Relaxed structures from a DFT study of N on O's site next to interstitial H in MgO (Fm-3m)

They can include metastable forms and reference structures, such as a clean host or a free molecule. Learned potentials proposed many of the starting structures, and made any amorphous part.

A periodic cell (HMg80NO79, charge -2), relaxed in DD-r2SCAN (33.3% exact exchange):
161
Lattice="4.1658 8.3316 -8.3316 8.3316 8.3316 4.1658 8.3316 -8.3316 4.1658" pbc="T T T"
Mg 4.203 6.221 -6.315
O 8.339 4.167 -6.242
Mg 8.351 6.268 -6.229
Mg 6.267 8.351 -6.231
O 6.4 6.4 -6.083
O 8.316 2.096 -4.165
Mg 10.398 2.091 -4.167
O 12.489 2.098 -4.162
Mg 4.152 4.152 -4.155
O 6.244 4.169 -4.163
Mg 8.318 4.175 -4.172
O 10.415 4.167 -4.159
Mg 12.493 4.164 -4.161
O 4.161 6.245 -4.167
O 12.501 6.247 -4.161
Mg 8.337 8.335 -4.16
O 10.424 8.332 -4.159
Mg 12.497 8.334 -4.162
O 8.336 10.421 -4.163
Mg 10.426 10.425 -4.159
O 12.497 10.401 -4.162
O 10.4 12.497 -4.163
Mg 10.42 6.25 -4.15
Mg 6.263 6.264 -4.146
O 8.372 6.252 -4.122
O 6.254 8.369 -4.128
H 13.567 13.568 -3.173
Mg 6.243 0.001 -2.078
O 8.323 0.002 -2.08
Mg 10.417 -0.009 -2.095
O 12.493 0.008 -2.082
O 2.079 2.086 -2.073
Mg 4.163 2.071 -2.075
O 6.254 2.089 -2.079
Mg 8.329 2.086 -2.082
O 10.411 2.08 -2.087
Mg 12.497 2.078 -2.082
O 14.585 2.097 -2.075
O 4.161 4.164 -2.079
Mg 6.25 4.164 -2.085
O 8.329 4.162 -2.083
Mg 10.413 4.166 -2.075
O 12.504 4.163 -2.087
Mg 14.582 4.165 -2.081
O 6.242 6.246 -2.085
Mg 8.341 6.247 -2.071
O 10.426 6.245 -2.071
Mg 12.497 6.248 -2.072
O 14.586 6.247 -2.092
O 8.329 8.329 -2.08
Mg 10.411 8.326 -2.072
O 12.501 8.326 -2.083
Mg 14.577 8.333 -2.079
O 16.651 8.331 -2.087
Mg 8.331 10.407 -2.08
O 10.382 10.388 -2.083
Mg 12.483 10.399 -2.068
O 14.577 10.4 -2.078
Mg 10.398 12.484 -2.072
Mg 14.552 12.537 -2.147
O 12.358 12.362 -1.949
O 10.378 -4.169 0.034
Mg 6.244 -2.08 0.003
O 8.326 -2.082 0.005
Mg 10.42 -2.092 -0.015
O 2.083 0.04 0.039
Mg 4.159 -0.009 0.007
O 6.259 0.005 0.007
Mg 8.332 0.001 -0.001
O 10.411 -0.013 -0.012
Mg 12.504 -0.01 -0.014
Mg 2.083 2.076 0.002
O 4.171 2.092 0.005
Mg 6.252 2.085 0.004
O 8.328 2.076 -0.005
Mg 10.417 2.076 -0.004
O 12.504 2.075 -0.01
Mg 14.583 2.088 0.008
O 10.419 4.128 -0.033
Mg 4.169 4.163 -0.001
O 6.243 4.161 -0.007
Mg 8.34 4.17 0.014
Mg 12.499 4.168 0.004
O 14.596 4.165 -0.01
Mg 16.667 4.165 -0.001
Mg 6.249 6.246 -0.003
O 8.299 6.246 -0.032
O 12.535 6.248 -0.029
Mg 14.576 6.249 0.005
O 16.647 6.253 -0.003
Mg 18.702 6.269 -0.02
Mg 8.337 8.328 0.006
Mg 12.49 8.321 0.02
O 14.584 8.333 0.001
Mg 16.648 8.348 -0.002
O 10.414 8.358 -0.025
O 18.686 8.382 -0.001
Mg 10.412 10.407 0.007
O 12.495 10.387 0.033
Mg 14.569 10.426 -0.007
Mg 10.415 6.245 0.059
O 10.419 2.032 2.043
O 6.198 6.252 2.043
Mg 6.24 -4.163 2.087
O 8.323 -4.162 2.094
Mg 10.407 -4.172 2.087
O 6.264 -2.079 2.099
Mg 8.33 -2.083 2.084
O 10.41 -2.086 2.082
Mg 12.496 -2.087 2.073
O 4.209 0.041 2.096
Mg 6.256 0.011 2.088
O 8.333 -0.006 2.085
Mg 10.417 -0.008 2.067
O 12.498 -0.013 2.076
Mg 14.583 0.004 2.087
Mg 4.178 2.089 2.086
O 6.254 2.086 2.085
Mg 8.344 2.093 2.091
Mg 12.499 2.08 2.08
O 14.595 2.08 2.085
O 8.301 4.134 2.084
O 12.568 4.129 2.05
O 4.164 4.166 2.079
Mg 6.26 4.176 2.091
Mg 10.435 4.194 2.082
Mg 14.586 4.166 2.079
O 16.657 4.167 2.085
N 10.411 6.243 2.094
Mg 12.449 6.241 2.096
O 18.725 6.247 2.087
Mg 8.361 6.267 2.083
O 14.587 6.251 2.086
Mg 16.659 6.252 2.086
Mg 10.407 8.281 2.095
O 8.293 8.4 2.053
O 12.532 8.357 2.097
O 10.58 3.953 4.05
Mg 10.434 2.041 4.146
Mg 12.519 4.147 4.144
Mg 10.405 6.238 4.139
O 8.116 6.414 4.051
O 10.413 -4.165 4.167
Mg 10.413 -2.085 4.163
O 12.487 -2.088 4.151
O 10.416 -0.016 4.161
Mg 12.507 -0.01 4.161
O 14.58 -0.006 4.157
O 12.544 2.029 4.163
Mg 14.585 2.074 4.167
O 16.656 2.093 4.162
Mg 8.374 4.209 4.184
O 14.593 4.164 4.171
Mg 16.657 4.165 4.172
O 12.539 6.248 4.206
Mg 12.49 -2.081 6.238
Mg 14.576 0.001 6.248
Mg 12.485 2.092 6.239
Mg 16.659 2.087 6.245
O 14.569 2.098 6.25
Mg 16.642 0.022 8.31

A periodic cell (HMg80NO79, charge +1, net moment 1 μB), relaxed in r2SCAN:
161
Lattice="4.2038 8.4076 -8.4076 8.4076 8.4076 4.2038 8.4076 -8.4076 4.2038" pbc="T T T"
O 8.409 4.205 -6.304
Mg 4.201 6.284 -6.288
O 6.299 6.31 -6.311
Mg 8.406 6.308 -6.305
Mg 6.3 8.409 -6.307
O 8.405 2.1 -4.202
Mg 10.456 2.093 -4.192
Mg 4.208 4.204 -4.206
O 6.308 4.206 -4.206
Mg 8.402 4.209 -4.207
O 10.523 4.198 -4.205
O 4.204 6.306 -4.203
Mg 6.307 6.307 -4.205
O 8.407 6.308 -4.207
Mg 10.502 6.318 -4.207
O 6.298 8.414 -4.208
Mg 8.404 8.409 -4.206
O 10.505 8.41 -4.206
O 8.397 10.509 -4.211
Mg 10.507 10.507 -4.203
O 12.609 10.507 -4.202
O 10.501 12.602 -4.205
Mg 12.609 12.594 -4.201
O 12.604 14.669 -4.205
Mg 12.55 16.637 -4.218
H 13.224 1.527 -3.623
O 8.406 -0.002 -2.103
Mg 10.496 -0.01 -2.093
O 12.601 0.007 -2.109
O 2.119 2.114 -2.117
Mg 4.234 2.106 -2.129
O 6.311 2.103 -2.106
Mg 8.397 2.101 -2.096
O 10.5 2.101 -2.083
O 14.677 2.104 -2.13
O 4.211 4.208 -2.104
Mg 6.311 4.209 -2.106
O 8.41 4.206 -2.104
Mg 10.496 4.211 -2.104
O 12.605 4.177 -2.122
Mg 14.713 4.204 -2.108
O 6.309 6.31 -2.102
Mg 8.406 6.31 -2.105
O 10.512 6.304 -2.104
Mg 12.609 6.323 -2.102
O 14.706 6.301 -2.105
Mg 16.812 6.305 -2.102
O 8.407 8.409 -2.105
Mg 10.508 8.411 -2.105
O 12.608 8.409 -2.101
Mg 14.711 8.41 -2.102
O 16.815 8.408 -2.099
Mg 8.407 10.511 -2.105
O 10.507 10.509 -2.105
Mg 12.613 10.508 -2.103
O 14.715 10.509 -2.101
Mg 10.507 12.607 -2.103
O 12.611 12.607 -2.1
Mg 14.713 12.609 -2.101
Mg 12.547 2.118 -1.925
Mg 2.259 2.168 -0.068
Mg 6.305 -2.101 0
O 8.407 -2.099 -0.004
Mg 10.507 -2.1 -0.002
O 2.068 0.028 -0.002
Mg 4.217 -0.005 0
O 6.306 -0.001 -0.001
Mg 8.404 -0.002 0
O 10.51 0.001 0.003
Mg 12.608 -0.017 0.021
O 4.238 2.11 -0.008
Mg 6.316 2.103 -0.001
O 8.404 2.102 0.003
Mg 10.481 2.1 0.034
O 12.602 2.104 0.044
Mg 14.717 2.101 0.017
Mg 4.234 4.23 -0.004
O 6.314 4.21 -0.001
Mg 8.407 4.203 -0.001
O 10.512 4.205 0.002
Mg 12.607 4.219 0.033
O 14.701 4.197 -0.006
Mg 16.807 4.198 -0.001
Mg 6.31 6.312 0
O 8.41 6.314 0.006
Mg 10.508 6.309 0.001
O 12.606 6.301 -0.004
Mg 14.709 6.304 -0.001
O 16.806 6.299 -0.003
Mg 18.888 6.272 0.001
Mg 8.408 8.409 -0.015
O 10.504 8.41 0.004
Mg 12.611 8.409 -0.002
O 14.709 8.404 0
Mg 16.802 8.398 0.001
O 18.91 8.389 0.002
Mg 10.522 10.514 -0.016
O 12.616 10.509 -0.005
Mg 14.716 10.509 -0.006
O 10.51 12.614 -0.005
Mg 6.303 -4.198 2.099
O 8.412 -4.195 2.095
Mg 10.52 -4.183 2.082
O 6.304 -2.099 2.102
Mg 8.407 -2.086 2.089
O 10.511 -2.097 2.1
Mg 12.616 -2.099 2.102
O 4.195 0.008 2.095
Mg 6.305 0.002 2.101
O 8.406 0.002 2.101
Mg 10.508 0.001 2.107
O 12.613 -0.001 2.109
Mg 14.713 0.001 2.104
Mg 4.215 2.102 2.107
O 6.304 2.101 2.102
Mg 8.402 2.099 2.109
O 10.505 2.102 2.111
Mg 12.609 2.101 2.12
O 14.713 2.103 2.106
O 4.199 4.199 2.096
Mg 6.306 4.198 2.101
O 8.408 4.197 2.1
Mg 10.507 4.201 2.111
O 12.608 4.209 2.111
Mg 14.711 4.205 2.106
O 16.811 4.204 2.098
O 6.309 6.305 2.105
Mg 8.405 6.274 2.089
O 10.502 6.311 2.108
Mg 12.61 6.309 2.107
O 14.708 6.305 2.101
Mg 16.809 6.304 2.102
O 18.916 6.302 2.099
O 8.404 8.428 2.132
Mg 10.512 8.413 2.102
O 12.608 8.411 2.105
Mg 14.714 8.405 2.101
N 8.414 -6.303 4.202
O 10.524 -4.189 4.192
Mg 8.418 -4.118 4.176
O 8.409 -2.088 4.202
Mg 10.52 -2.085 4.201
O 12.618 -2.096 4.206
Mg 8.406 0.007 4.203
O 10.511 0.002 4.207
Mg 12.613 0.003 4.206
O 14.721 0.005 4.21
Mg 10.509 2.1 4.208
O 12.616 2.102 4.21
Mg 14.71 2.106 4.198
O 16.819 2.104 4.193
O 10.511 4.201 4.207
Mg 12.612 4.204 4.208
O 14.714 4.205 4.206
Mg 16.815 4.217 4.19
Mg 10.517 6.288 4.207
O 12.604 6.313 4.206
Mg 16.828 2.13 6.225
Mg 14.701 0.002 6.303
Mg 12.606 2.104 6.304
O 14.728 2.104 6.316

A periodic cell (HMg80NO79), relaxed in r2SCAN:
161
Lattice="4.2038 8.4076 -8.4076 8.4076 8.4076 4.2038 8.4076 -8.4076 4.2038" pbc="T T T"
Mg 4.201 6.303 -6.302
O 6.302 6.308 -6.31
Mg 8.406 6.307 -6.305
Mg 6.294 8.419 -6.316
Mg 8.408 10.511 -6.301
O 8.408 2.099 -4.202
Mg 10.504 2.09 -4.192
O 2.105 4.206 -4.207
Mg 4.207 4.205 -4.207
O 6.308 4.205 -4.207
Mg 8.41 4.204 -4.206
O 10.504 4.209 -4.2
Mg 12.623 4.209 -4.191
O 4.203 6.307 -4.205
Mg 6.305 6.309 -4.208
O 8.405 6.309 -4.206
Mg 10.509 6.305 -4.204
O 12.614 6.306 -4.2
O 6.301 8.412 -4.206
Mg 8.404 8.408 -4.206
O 10.508 8.407 -4.204
Mg 12.611 8.406 -4.203
O 8.406 10.509 -4.201
Mg 10.507 10.507 -4.201
O 12.61 10.508 -4.202
O 10.505 12.606 -4.202
Mg 12.609 12.605 -4.203
H 13.191 1.522 -3.623
Mg 6.307 -0.002 -2.101
O 8.404 -0.003 -2.099
Mg 10.505 -0.001 -2.101
O 12.601 0.002 -2.103
O 2.135 2.107 -2.127
Mg 4.224 2.104 -2.122
O 6.31 2.102 -2.105
Mg 8.403 2.101 -2.098
O 10.483 2.106 -2.069
O 14.71 2.111 -2.103
O 4.212 4.208 -2.107
Mg 6.309 4.208 -2.107
O 8.404 4.206 -2.103
Mg 10.499 4.214 -2.1
O 12.606 4.229 -2.069
Mg 14.713 4.206 -2.1
O 6.305 6.309 -2.106
Mg 8.405 6.308 -2.105
O 10.506 6.31 -2.101
Mg 12.611 6.311 -2.096
O 14.714 6.308 -2.1
O 8.406 8.409 -2.104
Mg 10.509 8.407 -2.103
O 12.612 8.408 -2.102
Mg 14.714 8.407 -2.102
Mg 8.407 10.509 -2.099
O 10.51 10.508 -2.102
Mg 12.614 10.509 -2.103
O 14.715 10.509 -2.104
Mg 10.508 12.609 -2.1
O 12.611 12.611 -2.103
Mg 14.714 12.612 -2.103
Mg 12.55 2.162 -2
Mg 2.203 2.162 -0.06
Mg 6.306 -2.104 0.004
O 8.407 -2.102 0.001
Mg 10.507 -2.101 -0.001
O 2.1 0.002 -0.008
Mg 4.206 -0.004 0
O 6.305 -0.001 0.001
Mg 8.405 -0.003 0.002
O 10.506 0 0.004
Mg 12.608 -0.003 0.003
O 4.225 2.109 -0.006
Mg 6.309 2.102 0.001
O 8.399 2.101 0.008
Mg 10.488 2.103 0.02
O 12.603 2.109 0.023
Mg 14.715 2.103 0.004
Mg 4.223 4.224 -0.003
O 6.308 4.206 -0.002
Mg 8.405 4.203 -0.002
O 10.505 4.207 0.008
Mg 12.609 4.224 0.021
O 14.711 4.203 0.006
Mg 16.81 4.2 0.003
Mg 6.307 6.309 -0.004
O 8.406 6.3 -0.008
Mg 10.508 6.308 0.001
O 12.611 6.313 0.009
Mg 14.712 6.305 0.002
O 16.806 6.297 0.001
Mg 18.895 6.286 -0.001
Mg 8.407 8.403 -0.005
O 10.511 8.407 -0.002
Mg 12.613 8.408 0
O 14.714 8.407 0
Mg 16.81 8.401 0
O 18.891 8.375 -0.004
Mg 10.516 10.51 -0.005
O 12.621 10.51 -0.008
Mg 14.719 10.509 -0.005
O 4.203 -4.203 2.102
Mg 6.311 -4.209 2.108
O 8.411 -4.199 2.098
Mg 10.512 -4.194 2.092
O 6.305 -2.101 2.103
Mg 8.407 -2.104 2.104
O 10.511 -2.098 2.099
Mg 12.613 -2.099 2.099
O 4.201 0.004 2.099
Mg 6.304 -0.001 2.103
O 8.406 -0.001 2.104
Mg 10.508 -0.001 2.104
O 12.61 0.002 2.101
Mg 14.711 0.002 2.101
O 6.303 2.101 2.105
Mg 8.402 2.1 2.107
O 10.505 2.102 2.108
Mg 12.61 2.103 2.109
O 14.713 2.103 2.104
O 4.205 4.203 2.103
Mg 6.303 4.2 2.102
O 8.404 4.199 2.102
Mg 10.508 4.204 2.107
O 12.61 4.207 2.109
Mg 14.714 4.203 2.107
O 16.815 4.201 2.105
O 6.301 6.298 2.099
Mg 8.405 6.287 2.083
O 10.509 6.303 2.103
Mg 12.612 6.309 2.107
O 14.713 6.305 2.105
Mg 16.812 6.303 2.105
O 18.915 6.302 2.102
O 8.403 8.375 2.077
Mg 10.51 8.407 2.1
O 12.616 8.409 2.103
Mg 8.347 8.306 4.145
N 8.405 -6.304 4.202
O 10.542 -4.178 4.199
Mg 10.514 -2.097 4.203
O 12.618 -2.094 4.202
O 10.509 0 4.204
Mg 12.611 0.002 4.202
O 14.711 0 4.199
Mg 10.509 2.101 4.206
O 12.61 2.102 4.204
Mg 14.715 2.102 4.207
O 16.819 2.099 4.205
O 10.509 4.203 4.205
Mg 12.613 4.203 4.208
O 14.714 4.203 4.206
Mg 16.816 4.202 4.207
O 8.399 6.284 4.198
Mg 10.513 6.303 4.204
O 12.612 6.306 4.206
Mg 12.609 -2.103 6.305
O 12.608 -0.002 6.303
Mg 14.703 -0.002 6.296
Mg 12.614 2.102 6.306
O 14.709 2.098 6.301
Mg 16.827 2.09 6.302

A periodic cell (HMg80NO79, charge -2), relaxed in r2SCAN:
161
Lattice="4.2038 8.4076 -8.4076 8.4076 8.4076 4.2038 8.4076 -8.4076 4.2038" pbc="T T T"
Mg 4.241 6.278 -6.372
O 8.414 4.205 -6.299
Mg 8.427 6.325 -6.286
Mg 6.325 8.426 -6.289
O 6.459 6.458 -6.138
O 8.392 2.116 -4.203
Mg 10.493 2.11 -4.205
O 12.603 2.116 -4.2
Mg 4.19 4.19 -4.194
O 6.301 4.207 -4.201
Mg 8.394 4.213 -4.209
O 10.51 4.205 -4.196
Mg 12.607 4.202 -4.198
O 4.199 6.303 -4.205
Mg 6.32 6.321 -4.184
O 8.449 6.309 -4.16
Mg 10.515 6.307 -4.187
O 12.615 6.304 -4.199
O 6.311 8.446 -4.165
Mg 8.413 8.411 -4.198
O 10.519 8.408 -4.196
Mg 12.611 8.411 -4.2
O 8.412 10.516 -4.201
Mg 10.521 10.52 -4.197
O 12.611 10.497 -4.2
O 10.496 12.611 -4.201
H 13.69 13.691 -3.201
Mg 14.686 12.652 -2.166
Mg 6.3 0 -2.097
O 8.399 0.002 -2.099
Mg 10.512 -0.009 -2.114
O 12.607 0.008 -2.101
O 2.098 2.105 -2.092
Mg 4.201 2.089 -2.095
O 6.311 2.108 -2.098
Mg 8.405 2.105 -2.101
O 10.506 2.099 -2.106
Mg 12.611 2.097 -2.101
O 14.718 2.116 -2.094
O 4.198 4.202 -2.098
Mg 6.307 4.202 -2.104
O 8.405 4.2 -2.101
Mg 10.508 4.204 -2.093
O 12.618 4.201 -2.106
Mg 14.715 4.203 -2.1
O 6.298 6.303 -2.104
Mg 8.417 6.304 -2.089
O 10.521 6.302 -2.089
Mg 12.611 6.306 -2.091
O 14.719 6.304 -2.111
O 8.405 8.405 -2.099
Mg 10.506 8.402 -2.091
O 12.615 8.402 -2.102
Mg 14.71 8.41 -2.098
O 16.803 8.407 -2.106
Mg 8.407 10.502 -2.099
O 10.476 10.483 -2.102
Mg 12.597 10.494 -2.087
O 14.71 10.496 -2.097
Mg 10.492 12.598 -2.091
O 12.47 12.474 -1.966
O 10.472 -4.207 0.035
Mg 6.3 -2.099 0.003
O 8.402 -2.1 0.005
Mg 10.515 -2.11 -0.015
O 2.102 0.039 0.039
Mg 4.197 -0.009 0.007
O 6.316 0.005 0.007
Mg 8.408 0.001 -0.001
O 10.506 -0.013 -0.012
Mg 12.618 -0.01 -0.014
Mg 2.102 2.095 0.002
O 4.209 2.111 0.005
Mg 6.309 2.104 0.004
O 8.404 2.095 -0.005
Mg 10.512 2.095 -0.004
O 12.618 2.094 -0.01
Mg 14.716 2.107 0.008
Mg 4.207 4.201 -0.001
O 6.3 4.199 -0.007
Mg 8.416 4.208 0.014
O 10.514 4.166 -0.033
Mg 12.613 4.206 0.004
O 14.73 4.203 -0.01
Mg 16.819 4.203 -0.001
Mg 6.306 6.303 -0.002
O 8.374 6.303 -0.031
O 12.649 6.305 -0.03
Mg 14.71 6.306 0.005
O 16.8 6.31 -0.003
Mg 18.873 6.326 -0.021
Mg 8.413 8.404 0.006
O 10.509 8.434 -0.025
Mg 12.604 8.398 0.019
O 14.717 8.409 0.001
Mg 16.801 8.424 -0.002
O 18.857 8.458 -0.001
Mg 10.507 10.502 0.007
O 12.61 10.481 0.034
Mg 14.702 10.521 -0.007
Mg 10.51 6.302 0.061
Mg 6.297 -4.201 2.106
O 8.399 -4.2 2.114
Mg 10.502 -4.21 2.106
O 6.321 -2.099 2.118
Mg 8.406 -2.102 2.103
O 10.504 -2.105 2.101
Mg 12.61 -2.106 2.092
O 4.248 0.041 2.115
Mg 6.313 0.011 2.107
O 8.409 -0.006 2.104
Mg 10.512 -0.008 2.086
O 12.612 -0.013 2.095
Mg 14.716 0.004 2.106
Mg 4.216 2.108 2.105
O 6.311 2.105 2.104
Mg 8.42 2.112 2.11
O 10.514 2.051 2.061
Mg 12.613 2.099 2.099
O 14.728 2.099 2.105
O 4.202 4.204 2.098
Mg 6.317 4.215 2.109
O 8.377 4.172 2.103
Mg 10.53 4.235 2.101
O 12.683 4.167 2.069
Mg 14.719 4.204 2.098
O 16.809 4.206 2.104
O 6.254 6.308 2.062
Mg 8.44 6.324 2.103
N 10.507 6.3 2.112
Mg 12.561 6.298 2.115
O 14.72 6.308 2.105
Mg 16.811 6.309 2.105
O 18.896 6.304 2.106
Mg 10.502 8.355 2.114
O 12.646 8.433 2.116
O 8.369 8.476 2.072
O 10.677 3.991 4.086
O 8.191 6.473 4.087
O 10.508 -4.203 4.205
Mg 10.508 -2.104 4.201
O 12.6 -2.107 4.189
O 10.511 -0.016 4.199
Mg 12.622 -0.009 4.199
O 14.713 -0.006 4.195
O 12.659 2.047 4.201
Mg 10.53 2.061 4.183
Mg 14.718 2.093 4.205
O 16.808 2.112 4.2
Mg 8.449 4.246 4.222
Mg 12.633 4.185 4.182
O 14.725 4.202 4.209
Mg 16.809 4.203 4.21
Mg 10.5 6.294 4.173
O 12.653 6.305 4.244
Mg 12.605 -2.1 6.295
Mg 14.709 0.001 6.305
Mg 12.599 2.111 6.296
O 14.702 2.117 6.307
Mg 16.811 2.106 6.302
Mg 16.794 0.022 8.386
